Relaxed structures from a DFT study of these cases:
- RuO4 adsorbed on a full inhibitor layer of butylphosphonic acid (bound by BuPO3H2 → PC4H10O3* + ½ H2; 5.7 per nm²) on bare Ru(0001)
- the reaction [C4H8O3P]H* + RuO4 → [C4H8O3P]ORuO2(OH)* at a full inhibitor layer of butylphosphonic acid (bound by BuPO3H2 → PC4H10O3* + ½ H2; 5.7 per nm²) on bare Ru(0001)
- the reaction RuO4 → RuO3* + O* at a full inhibitor layer of butylphosphonic acid (bound by BuPO3H2 → PC4H10O3* + ½ H2; 5.7 per nm²) on bare Ru(0001)
- RuO4 adsorbed on a full inhibitor layer of butylphosphonic acid (bound by BuPO3H2 → PC4H10O3* + ½ H2; 5.7 per nm²), less one molecule per cell, on bare Ru(0001)
- the reaction RuO4 → RuO3* + O* at a full inhibitor layer of butylphosphonic acid (bound by BuPO3H2 → PC4H10O3* + ½ H2; 5.7 per nm²), less one molecule per cell, on bare Ru(0001)
- the reaction RuO4 → RuO4* (between the inhibitors) at a full inhibitor layer of butylphosphonic acid (bound by BuPO3H2 → PC4H10O3* + ½ H2; 5.7 per nm²), less one molecule per cell, on bare Ru(0001)

They can include metastable forms and reference structures, such as a clean host or a free molecule. Learned potentials proposed many of the starting structures, and made any amorphous part.

A slab (C36H90O31P9Ru101), relaxed in r2SCAN+rVV10 with the first 50 atoms held:
267
Lattice="13.485 0 0 -6.7425 11.6784 0 0 0 30" pbc="T T F"
Ru 0 1.557 6
Ru 2.697 1.557 6
Ru 5.394 1.557 6
Ru 8.091 1.557 6
Ru 10.788 1.557 6
Ru -1.349 3.893 6
Ru 1.348 3.893 6
Ru 4.045 3.893 6
Ru 6.742 3.893 6
Ru 9.439 3.893 6
Ru -2.697 6.229 6
Ru 0 6.229 6
Ru 2.697 6.229 6
Ru 5.394 6.229 6
Ru 8.091 6.229 6
Ru -4.046 8.564 6
Ru -1.349 8.564 6
Ru 1.348 8.564 6
Ru 4.045 8.564 6
Ru 6.742 8.564 6
Ru -5.394 10.9 6
Ru -2.697 10.9 6
Ru 0 10.9 6
Ru 2.697 10.9 6
Ru 5.394 10.9 6
Ru 1.348 0.779 8.126
Ru 4.045 0.779 8.126
Ru 6.742 0.779 8.126
Ru 9.439 0.779 8.126
Ru 12.136 0.779 8.126
Ru 0 3.114 8.126
Ru 2.697 3.114 8.126
Ru 5.394 3.114 8.126
Ru 8.091 3.114 8.126
Ru 10.788 3.114 8.126
Ru -1.349 5.45 8.126
Ru 1.348 5.45 8.126
Ru 4.045 5.45 8.126
Ru 6.742 5.45 8.126
Ru 9.439 5.45 8.126
Ru -2.697 7.786 8.126
Ru 0 7.786 8.126
Ru 2.697 7.786 8.126
Ru 5.394 7.786 8.126
Ru 8.091 7.786 8.126
Ru -4.046 10.121 8.126
Ru -1.349 10.121 8.126
Ru 1.348 10.121 8.126
Ru 4.045 10.121 8.126
Ru 6.742 10.121 8.126
Ru 0.004 1.557 10.248
Ru 5.397 1.561 10.229
Ru 8.091 1.575 10.237
Ru 10.784 1.556 10.24
Ru -1.345 3.895 10.248
Ru 4.051 3.894 10.229
Ru 6.747 3.883 10.246
Ru 2.684 6.245 10.238
Ru -4.051 8.556 10.24
Ru 6.759 8.558 10.238
Ru -5.394 10.899 10.246
Ru 2.706 1.557 10.257
Ru 1.352 3.904 10.259
Ru 9.409 3.891 10.273
Ru -2.689 6.233 10.26
Ru 0.009 6.235 10.264
Ru 5.393 6.228 10.263
Ru 8.092 6.219 10.251
Ru -1.336 8.57 10.262
Ru 1.351 8.569 10.258
Ru 4.035 8.565 10.267
Ru -2.687 10.9 10.254
Ru 0.004 10.898 10.26
Ru 2.698 10.902 10.26
Ru 5.392 10.888 10.252
Ru 1.365 0.766 12.289
Ru 4.055 0.793 12.307
Ru 6.718 0.838 12.275
Ru 9.418 0.826 12.28
Ru 12.136 0.765 12.271
Ru 0.01 3.095 12.281
Ru 2.703 3.124 12.274
Ru 10.789 3.109 12.271
Ru 5.371 3.183 12.303
Ru -1.33 5.453 12.284
Ru 1.382 5.462 12.319
Ru 4.059 5.479 12.321
Ru 9.487 5.465 12.307
Ru 8.051 7.712 12.325
Ru -2.703 7.788 12.28
Ru 0.024 7.789 12.325
Ru 2.723 7.751 12.285
Ru 5.385 7.805 12.282
Ru -4.058 10.103 12.263
Ru -1.331 10.14 12.305
Ru 1.366 10.131 12.308
Ru 4.04 10.115 12.303
Ru 6.754 10.091 12.281
Ru 8.092 3.158 12.485
Ru 6.674 5.52 12.492
O 5.218 4.616 13.672
O 7.238 6.789 13.935
O 7.775 3.677 14.226
O 9.265 0.89 14.322
O 10.831 3.173 14.28
O 2.704 3.256 14.338
O -4.05 10.125 14.321
O 1.475 0.656 14.381
O 3.994 0.661 14.414
O 0.127 2.973 14.367
O -1.338 5.381 14.388
O -2.649 7.987 14.444
O 6.671 9.987 14.355
O 4.137 10.18 14.378
O 1.397 10.262 14.384
O 12.226 0.591 14.456
O 6.794 0.768 14.463
O 9.713 5.445 14.475
O -0.11 7.815 14.46
O -1.29 10.092 14.452
H -3.368 8.68 14.589
H 5.949 0.346 14.747
H -0.444 1.093 14.695
O 1.188 5.208 14.674
H 0.197 5.422 14.725
P 8.183 0.007 14.913
P -2.541 4.559 14.908
P 5.454 10.695 14.925
P -4.013 11.581 14.862
P 1.371 3.629 14.969
P -1.259 8.668 14.969
H 4.439 2.954 15.184
Ru 7.816 5.306 15.22
O 5.057 2.926 15.939
H 1.198 7.455 15.858
O 6.035 5.321 16.144
O 8.226 6.992 16.412
H 3.82 6.293 16.514
O 3.878 7.342 16.512
H 7.982 2.233 16.618
H -1.335 3.628 16.584
C -2.295 4.156 16.631
C 8.286 0.081 16.672
H 0.987 2.154 16.681
C 1.473 3.134 16.688
O 8.486 4.279 16.659
C -1.507 8.486 16.73
C 5.48 10.678 16.705
C -4.09 11.377 16.652
H 2.541 2.963 16.802
H 10.427 3.401 16.818
P 5.081 4.288 16.752
O 3.706 4.902 16.828
O 1.376 7.252 16.796
H -4.012 10.296 16.802
H 11.353 0.972 16.92
H -1.353 7.412 16.86
H -2.582 8.638 16.879
H -5.112 11.636 16.95
H 2.601 11.564 16.866
H 4.62 10.06 16.993
H 6.376 10.127 16.998
H 1.037 10.895 17.085
H 4.676 0.247 17.19
H 5.611 7.41 17.199
H -0.421 0.916 17.279
C 7.829 1.393 17.299
C 12.124 0.362 17.4
P 2.707 7.89 17.402
H 6.752 1.341 17.483
H 3.508 1.492 17.502
H 8.213 4.752 17.499
H -3.08 5.952 17.541
H 0.35 9.266 17.518
O 2.725 9.363 17.491
C 3.656 0.414 17.55
C -2.31 5.201 17.738
H 1.356 4.98 17.794
H -1.344 5.715 17.775
C -0.703 9.238 17.785
C 1.009 3.951 17.887
P 7.705 7.08 17.858
O 6.249 7.726 17.87
H -1.05 10.271 17.867
H -0.077 3.973 17.956
H 6.715 3.565 18.261
H 9.649 1.767 18.35
C 5.639 3.691 18.351
H -5.13 9.329 18.432
H 5.216 2.69 18.462
C 8.587 1.667 18.594
O 7.804 5.793 18.619
H -3.836 8.155 18.698
C 8.576 8.332 18.819
C 11.814 0.206 18.886
H 3.053 6.099 18.947
H 8.284 2.638 18.995
C 2.729 7.138 19.035
H -0.446 7.508 19
H -2.993 10.541 19.032
H 4.093 11.405 18.982
C -3.247 11.605 18.985
H 2.663 3.336 19.087
H 9.885 4.136 19.062
C -2.587 4.542 19.087
C -0.843 8.521 19.124
H 1.292 2.244 19.165
C 1.57 3.307 19.152
H -1.912 3.685 19.216
H 11.725 1.201 19.336
H 6.132 10.035 19.271
H 1.92 11.287 19.287
H -4.308 11.662 19.252
H 5.511 5.588 19.396
H 1.686 7.126 19.369
H -1.903 8.394 19.368
H -6.381 11.49 19.535
C 5.331 4.529 19.591
C 6.102 11.061 19.641
C 8.405 0.601 19.663
H 5.365 0.719 19.738
H 4.639 7.815 19.777
H 4.274 4.424 19.864
H 7.369 0.567 20.006
C 4.309 0.696 20.011
C 3.581 7.918 20.036
H 3.348 8.985 19.953
H 3.968 1.731 20.094
H -3.129 6.341 20.15
H 0.925 9.352 20.062
C -2.453 5.491 20.267
C 8.188 8.216 20.299
C -0.137 9.216 20.276
C 1.105 3.969 20.44
H -1.435 5.879 20.36
H 7.112 8.391 20.405
H 9.031 0.802 20.536
H 7.253 4.236 20.459
H 1.36 5.031 20.453
H -0.564 10.204 20.462
H 0.023 3.885 20.558
H 8.355 7.185 20.623
H 5.873 11.019 20.709
C 6.212 4.085 20.757
H 6.079 3.009 20.925
H -4.735 10.202 20.923
H 4.229 0.24 21
H -3.461 9.01 21.098
H -2.708 4.994 21.205
H -0.227 8.636 21.197
C -4.541 9.167 21.219
H 1.572 3.506 21.313
H 3.573 6.388 21.546
C 3.35 7.456 21.468
H 2.287 7.567 21.714
H 6.075 5.922 21.888
C 5.938 4.849 22.043
H 5.257 8.143 22.23
H 4.915 4.692 22.394
H 3.945 9.303 22.433
C 4.194 8.238 22.464
C -4.93 8.971 22.678
H 6.613 4.539 22.843
H 7.49 9.166 22.825
H 8.749 7.944 22.999
H -4.375 9.639 23.338
H 4.046 7.888 23.487

A slab (C36H90O31P9Ru101, net moment 0.9 μB), relaxed in r2SCAN+rVV10 with the first 50 atoms held:
267
Lattice="13.485 0 0 -6.7425 11.6784 0 0 0 30" pbc="T T F"
Ru 0 1.557 6
Ru 2.697 1.557 6
Ru 5.394 1.557 6
Ru 8.091 1.557 6
Ru 10.788 1.557 6
Ru -1.349 3.893 6
Ru 1.348 3.893 6
Ru 4.045 3.893 6
Ru 6.742 3.893 6
Ru 9.439 3.893 6
Ru -2.697 6.229 6
Ru 0 6.229 6
Ru 2.697 6.229 6
Ru 5.394 6.229 6
Ru 8.091 6.229 6
Ru -4.046 8.564 6
Ru -1.349 8.564 6
Ru 1.348 8.564 6
Ru 4.045 8.564 6
Ru 6.742 8.564 6
Ru -5.394 10.9 6
Ru -2.697 10.9 6
Ru 0 10.9 6
Ru 2.697 10.9 6
Ru 5.394 10.9 6
Ru 1.348 0.779 8.126
Ru 4.045 0.779 8.126
Ru 6.742 0.779 8.126
Ru 9.439 0.779 8.126
Ru 12.136 0.779 8.126
Ru 0 3.114 8.126
Ru 2.697 3.114 8.126
Ru 5.394 3.114 8.126
Ru 8.091 3.114 8.126
Ru 10.788 3.114 8.126
Ru -1.349 5.45 8.126
Ru 1.348 5.45 8.126
Ru 4.045 5.45 8.126
Ru 6.742 5.45 8.126
Ru 9.439 5.45 8.126
Ru -2.697 7.786 8.126
Ru 0 7.786 8.126
Ru 2.697 7.786 8.126
Ru 5.394 7.786 8.126
Ru 8.091 7.786 8.126
Ru -4.046 10.121 8.126
Ru -1.349 10.121 8.126
Ru 1.348 10.121 8.126
Ru 4.045 10.121 8.126
Ru 6.742 10.121 8.126
Ru 0.004 1.556 10.25
Ru 5.395 1.559 10.231
Ru 8.091 1.577 10.242
Ru 10.785 1.556 10.243
Ru -1.346 3.895 10.25
Ru 4.046 3.893 10.226
Ru 6.748 3.882 10.247
Ru 2.683 6.245 10.238
Ru 8.095 6.221 10.243
Ru -4.051 8.556 10.243
Ru 6.76 8.557 10.24
Ru -5.395 10.898 10.247
Ru 2.705 1.555 10.257
Ru 1.35 3.903 10.26
Ru 9.41 3.888 10.278
Ru -2.687 6.233 10.259
Ru 0.008 6.234 10.265
Ru 5.388 6.225 10.261
Ru -1.337 8.57 10.264
Ru 1.35 8.57 10.257
Ru 4.034 8.566 10.266
Ru -2.688 10.899 10.255
Ru 0.004 10.899 10.261
Ru 2.697 10.904 10.261
Ru 5.392 10.888 10.253
Ru 1.365 0.764 12.291
Ru 4.054 0.79 12.308
Ru 6.718 0.838 12.278
Ru 9.417 0.829 12.284
Ru 12.137 0.764 12.274
Ru 0.009 3.095 12.284
Ru 2.702 3.123 12.274
Ru 10.792 3.109 12.274
Ru 5.37 3.185 12.293
Ru -1.331 5.453 12.286
Ru 1.381 5.463 12.32
Ru 4.055 5.469 12.318
Ru 9.488 5.464 12.304
Ru 8.047 7.703 12.32
Ru -2.701 7.787 12.282
Ru 0.025 7.789 12.325
Ru 2.719 7.753 12.282
Ru 5.384 7.802 12.277
Ru -4.059 10.1 12.265
Ru -1.33 10.141 12.307
Ru 1.367 10.131 12.307
Ru 4.038 10.116 12.305
Ru 6.753 10.088 12.282
Ru 6.647 5.506 12.432
Ru 8.087 3.173 12.487
O 5.238 4.615 13.674
O 7.247 6.718 13.924
O 7.779 3.723 14.242
O 9.266 0.892 14.328
O 10.831 3.176 14.286
O 2.712 3.258 14.339
O -4.047 10.121 14.325
O 1.478 0.652 14.388
O 3.997 0.659 14.416
O 0.133 2.976 14.374
O -1.331 5.381 14.397
O -2.645 7.991 14.445
O 6.673 9.978 14.357
O 4.138 10.179 14.386
O 1.401 10.259 14.384
O 12.234 0.586 14.461
O 6.794 0.764 14.469
O 9.722 5.455 14.519
O -0.102 7.813 14.462
O -1.285 10.091 14.461
H -3.357 8.695 14.585
H 5.952 0.333 14.746
H -0.429 1.079 14.695
O 1.199 5.212 14.681
H 0.209 5.428 14.732
P 8.184 0.004 14.914
P -2.529 4.558 14.918
P 5.458 10.69 14.927
P -4.008 11.579 14.865
P 1.379 3.631 14.969
P -1.252 8.664 14.971
H 4.489 2.99 15.17
Ru 7.849 5.323 15.305
O 5.082 2.951 15.944
H 1.262 7.474 15.876
O 6.059 5.353 16.171
O 8.246 7.018 16.471
H 7.945 2.204 16.641
H -1.349 3.591 16.597
C -2.296 4.143 16.64
H 3.866 6.33 16.563
O 3.934 7.373 16.593
C 8.289 0.062 16.674
H 1.022 2.152 16.684
C 1.494 3.139 16.689
O 8.461 4.257 16.719
C -1.496 8.469 16.732
C 5.493 10.671 16.708
C -4.077 11.375 16.656
H 2.565 2.982 16.8
H 10.412 3.4 16.823
P 5.101 4.304 16.765
O 3.732 4.924 16.846
O 1.425 7.264 16.815
H -3.995 10.294 16.807
H 11.363 0.963 16.925
H -1.331 7.396 16.854
H -2.572 8.61 16.884
H 2.607 11.557 16.865
H 4.636 10.053 17.003
H 6.394 10.125 16.996
H -5.098 11.632 16.96
H 1.053 10.865 17.078
H 4.691 0.243 17.182
H -0.409 0.912 17.277
C 7.817 1.36 17.319
H 5.64 7.425 17.293
C 12.138 0.355 17.403
C 3.673 0.416 17.546
H 6.744 1.287 17.518
H 3.529 1.495 17.49
P 2.736 7.903 17.461
H 0.356 9.254 17.526
H 8.31 4.79 17.564
H -3.056 5.942 17.57
O 2.747 9.374 17.569
H 1.36 4.982 17.797
C -2.292 5.182 17.753
H -1.323 5.691 17.782
C -0.697 9.221 17.79
C 1.022 3.95 17.888
P 7.749 7.097 17.927
H -1.047 10.254 17.874
H -0.064 3.961 17.956
O 6.284 7.714 17.973
H 6.754 3.588 18.255
H 9.646 1.748 18.35
C 5.676 3.704 18.355
H 5.264 2.699 18.462
H -5.099 9.35 18.482
C 8.587 1.637 18.606
O 7.889 5.802 18.672
H -3.797 8.186 18.75
C 11.831 0.201 18.89
C 8.616 8.357 18.876
H 8.279 2.603 19.016
H 3.054 6.09 18.986
H -0.429 7.492 19.004
H -2.971 10.554 19.039
H 4.113 11.398 18.989
C -3.224 11.618 18.985
H 2.681 3.348 19.088
H 9.921 4.099 19.084
C -2.556 4.518 19.102
C 2.733 7.13 19.083
C -0.834 8.502 19.129
H 1.321 2.243 19.162
C 1.589 3.309 19.153
H -1.872 3.668 19.226
H 2.459 0.001 19.257
H 11.742 1.197 19.338
H 6.152 10.032 19.279
H 1.947 11.254 19.287
H 5.549 5.593 19.414
H 1.687 7.118 19.407
H -1.893 8.365 19.369
H -6.361 11.489 19.536
C 5.367 4.532 19.601
C 6.123 11.06 19.646
C 8.428 0.564 19.672
H 5.394 0.731 19.725
H 4.64 7.796 19.847
H 4.309 4.429 19.867
H 7.398 0.519 20.029
C 4.338 0.714 20.002
H 3.348 8.964 20.028
H 4.001 1.75 20.079
C 3.579 7.896 20.1
H 0.923 9.348 20.075
H -3.115 6.307 20.17
C -2.427 5.467 20.282
C -0.139 9.201 20.284
C 1.117 3.96 20.444
H -1.414 5.866 20.369
C 8.235 8.249 20.358
H 9.064 0.767 20.538
H 7.285 4.227 20.476
H 1.361 5.024 20.462
H 7.159 8.421 20.469
H -0.576 10.185 20.469
H 0.036 3.864 20.563
H 8.409 7.221 20.69
H 5.896 11.021 20.714
C 6.241 4.077 20.766
H 6.105 3 20.926
H 4.261 0.266 20.995
H -4.692 10.242 20.96
H -3.413 9.057 21.14
H -2.67 4.964 21.221
H -0.228 8.619 21.204
H 1.589 3.498 21.314
C -4.492 9.211 21.265
C 3.339 7.419 21.526
H 3.564 6.35 21.594
H 2.275 7.526 21.765
H 6.1 5.907 21.91
C 5.962 4.832 22.056
H 5.24 8.1 22.309
H 4.937 4.673 22.401
C 4.175 8.192 22.535
H 3.925 9.256 22.512
C -4.874 9.027 22.727
H 6.633 4.516 22.857
H 7.544 9.215 22.876
H 8.813 8.005 23.058
H -4.322 9.706 23.379
H 4.019 7.832 23.554

A slab (C36H90O31P9Ru101), relaxed in r2SCAN+rVV10 with the first 50 atoms held:
267
Lattice="13.485 0 0 -6.7425 11.6784 0 0 0 30" pbc="T T F"
Ru 0 1.557 6
Ru 2.697 1.557 6
Ru 5.394 1.557 6
Ru 8.091 1.557 6
Ru 10.788 1.557 6
Ru -1.349 3.893 6
Ru 1.348 3.893 6
Ru 4.045 3.893 6
Ru 6.742 3.893 6
Ru 9.439 3.893 6
Ru -2.697 6.229 6
Ru 0 6.229 6
Ru 2.697 6.229 6
Ru 5.394 6.229 6
Ru 8.091 6.229 6
Ru -4.046 8.564 6
Ru -1.349 8.564 6
Ru 1.348 8.564 6
Ru 4.045 8.564 6
Ru 6.742 8.564 6
Ru -5.394 10.9 6
Ru -2.697 10.9 6
Ru 0 10.9 6
Ru 2.697 10.9 6
Ru 5.394 10.9 6
Ru 1.348 0.779 8.126
Ru 4.045 0.779 8.126
Ru 6.742 0.779 8.126
Ru 9.439 0.779 8.126
Ru 12.136 0.779 8.126
Ru 0 3.114 8.126
Ru 2.697 3.114 8.126
Ru 5.394 3.114 8.126
Ru 8.091 3.114 8.126
Ru 10.788 3.114 8.126
Ru -1.349 5.45 8.126
Ru 1.348 5.45 8.126
Ru 4.045 5.45 8.126
Ru 6.742 5.45 8.126
Ru 9.439 5.45 8.126
Ru -2.697 7.786 8.126
Ru 0 7.786 8.126
Ru 2.697 7.786 8.126
Ru 5.394 7.786 8.126
Ru 8.091 7.786 8.126
Ru -4.046 10.121 8.126
Ru -1.349 10.121 8.126
Ru 1.348 10.121 8.126
Ru 4.045 10.121 8.126
Ru 6.742 10.121 8.126
Ru 2.699 1.559 10.248
Ru 5.4 1.554 10.24
Ru 10.786 1.555 10.244
Ru 4.04 3.898 10.25
Ru 5.393 6.23 10.248
Ru 0.003 1.564 10.255
Ru 8.091 1.56 10.258
Ru -1.35 3.889 10.268
Ru 1.342 3.899 10.263
Ru 6.754 3.892 10.253
Ru 9.428 3.892 10.271
Ru -2.701 6.225 10.265
Ru 0 6.225 10.264
Ru 2.689 6.233 10.267
Ru 8.092 6.233 10.255
Ru -4.048 8.56 10.254
Ru -1.346 8.563 10.255
Ru 1.351 8.559 10.269
Ru 4.044 8.563 10.26
Ru 6.742 8.565 10.257
Ru -5.394 10.899 10.257
Ru -2.69 10.895 10.25
Ru 0.011 10.895 10.259
Ru 2.704 10.886 10.26
Ru 5.394 10.898 10.259
Ru 1.366 0.784 12.29
Ru 4.064 0.782 12.263
Ru 6.732 0.767 12.283
Ru 9.435 0.75 12.268
Ru 12.128 0.798 12.268
Ru 0.001 3.111 12.314
Ru 2.691 3.114 12.277
Ru 5.388 3.11 12.256
Ru 8.076 3.086 12.33
Ru 10.77 3.097 12.29
Ru -1.363 5.445 12.304
Ru 6.738 5.444 12.274
Ru 1.349 5.465 12.311
Ru 4.047 5.465 12.291
Ru 9.424 5.458 12.301
Ru -2.695 7.788 12.283
Ru -0.007 7.772 12.287
Ru 2.719 7.801 12.32
Ru 5.398 7.782 12.255
Ru 8.076 7.796 12.298
Ru -4.034 10.125 12.277
Ru -1.317 10.127 12.288
Ru 1.374 10.103 12.292
Ru 4.068 10.095 12.319
Ru 6.747 10.123 12.297
O 9.301 0.603 14.316
O 4.069 0.786 14.344
O 12.045 0.805 14.32
O 6.651 5.277 14.343
O 2.64 3.146 14.389
O 10.678 3.105 14.371
O 5.22 3.218 14.437
O 1.385 5.385 14.44
O 9.456 5.403 14.429
O -0.176 7.698 14.364
O 8.144 7.954 14.38
O -1.132 10.091 14.447
O -3.927 10.212 14.41
O 1.529 0.637 14.469
O 6.775 0.695 14.548
O 7.988 2.827 14.509
O 0.093 3.263 14.481
O 4.126 5.494 14.518
O -2.621 8.047 14.5
O 4.332 10.048 14.489
H 4.288 2.891 14.594
H -0.834 4.462 14.649
O -1.534 5.221 14.642
O 3.042 7.739 14.569
H -3.31 8.78 14.601
O 6.739 10.446 14.566
H -6.035 11.269 14.572
H 3.443 6.817 14.718
H -0.175 11.419 14.758
P 1.427 3.919 14.913
P 5.379 4.744 14.948
P -1.183 8.654 14.949
P 5.325 11.108 14.93
P -3.849 11.675 14.882
P 8.173 1.393 14.95
P 10.55 4.492 14.956
H 5.492 8.524 15.076
O 1.559 9.617 15.416
H 8.216 5.811 15.593
H 1.157 6.572 15.609
O 5.894 7.802 15.608
P 7.477 7.759 15.689
P 2.267 8.384 15.815
O 7.844 6.376 16.327
H 12.396 1.759 16.433
O 1.432 7.16 16.367
C 8.506 1.179 16.707
H 3.469 2.096 16.742
C 1.535 3.902 16.708
C 10.311 4.314 16.729
C 5.575 4.478 16.708
C -1.277 8.598 16.745
H 7.698 9.887 16.685
C 5.243 11.354 16.715
C -3.76 11.675 16.675
H 8.549 0.089 16.818
H 9.545 1.526 16.758
H 9.265 3.997 16.816
H 6.641 4.243 16.752
H 5.057 3.541 16.93
H 4.237 9.158 16.92
H 4.17 11.344 16.935
H 1.693 2.862 17
H 10.914 3.458 17.046
H 2.441 4.46 16.968
H -2.334 8.428 16.974
H -4.395 8.858 16.954
C 7.996 8.882 16.972
H -3.294 10.742 16.997
H -4.787 11.641 17.047
H 0.071 5.441 17.087
H -0.75 7.694 17.055
C 12.589 1 17.196
H 4.781 1.054 17.21
H -0.531 3.8 17.188
C 3.373 8.575 17.212
H 5.675 10.496 17.237
H -1.239 10.717 17.171
H 0.193 0.926 17.276
C 3.698 1.186 17.303
H -3.48 6.379 17.267
C 0.315 4.44 17.446
H 5.475 6.52 17.438
H 0.296 9.924 17.386
H 3.726 7.573 17.457
C -0.775 9.798 17.541
H 7.484 2.858 17.621
C -2.913 5.518 17.626
H -1.858 5.792 17.577
C 7.697 1.811 17.837
C 5.242 5.513 17.774
H 6.731 1.309 17.935
H 4.167 5.489 17.982
H 2.502 10.255 18.256
H 6.39 8.536 18.377
C 7.487 8.519 18.366
C 2.692 9.191 18.436
H 10.902 1.342 18.455
C 11.986 1.434 18.526
H 7.776 7.491 18.604
H 1.715 8.726 18.605
H -1.276 2.487 18.716
C 3.273 1.336 18.756
H 2.186 1.458 18.79
H 7.08 5.422 18.847
H 9.381 2.336 19.035
H 3.697 3.444 18.99
C 0.498 4.473 18.964
C 6.026 5.195 19.043
H 2.349 5.624 18.98
C -1.09 9.612 19.021
H 9.123 4.99 19.122
C 10.192 5.23 19.074
H -2.169 9.465 19.146
C 8.479 1.73 19.15
H 5.979 4.121 19.219
H 0.899 6.587 19.213
H -5.743 10.493 19.215
H 3.468 0.401 19.294
H 8.822 0.698 19.289
H 0.914 3.519 19.306
H 10.717 4.33 19.417
H -0.484 4.554 19.443
H -0.623 8.682 19.371
H -4.362 9.447 19.405
C -5.458 9.459 19.437
H 5.028 2.379 19.453
C 3.943 2.493 19.469
C 1.364 5.626 19.453
H 4.567 9.347 19.468
H 5.632 0.024 19.557
H 5.535 11.264 19.636
H -3.485 7.303 19.677
C 3.544 9.015 19.686
C 12.426 0.67 19.764
H 0.447 10.915 19.809
H 3.615 7.947 19.907
C -0.633 10.776 19.881
O 0.31 0.958 19.979
C -2.974 6.393 20.001
H -1.902 6.603 20.006
H 5.618 7.004 20.167
C 5.547 5.923 20.285
C 7.754 2.197 20.403
H 7.52 3.261 20.352
H 3.635 2.561 20.514
H 1.512 5.569 20.533
H 4.505 5.674 20.505
H 11.799 1.003 20.602
H 6.824 1.654 20.57
H 2.965 10.834 20.723
C 7.56 9.073 20.833
H 6.471 9.144 20.92
C 3.01 9.756 20.902
H -0.888 10.629 20.932
H -3.278 6.188 21.029
H 7.834 8.04 21.063
H 6.143 5.648 21.158
H 2.001 9.423 21.155
H 8.383 2.046 21.283
H -5.482 9.718 21.591
O 2.551 0.222 21.712
Ru 1.147 1.18 21.677
H 3.64 9.59 21.778
H 5.904 11.518 21.928
O 1.125 2.84 22.016
O 13.249 0.243 22.567
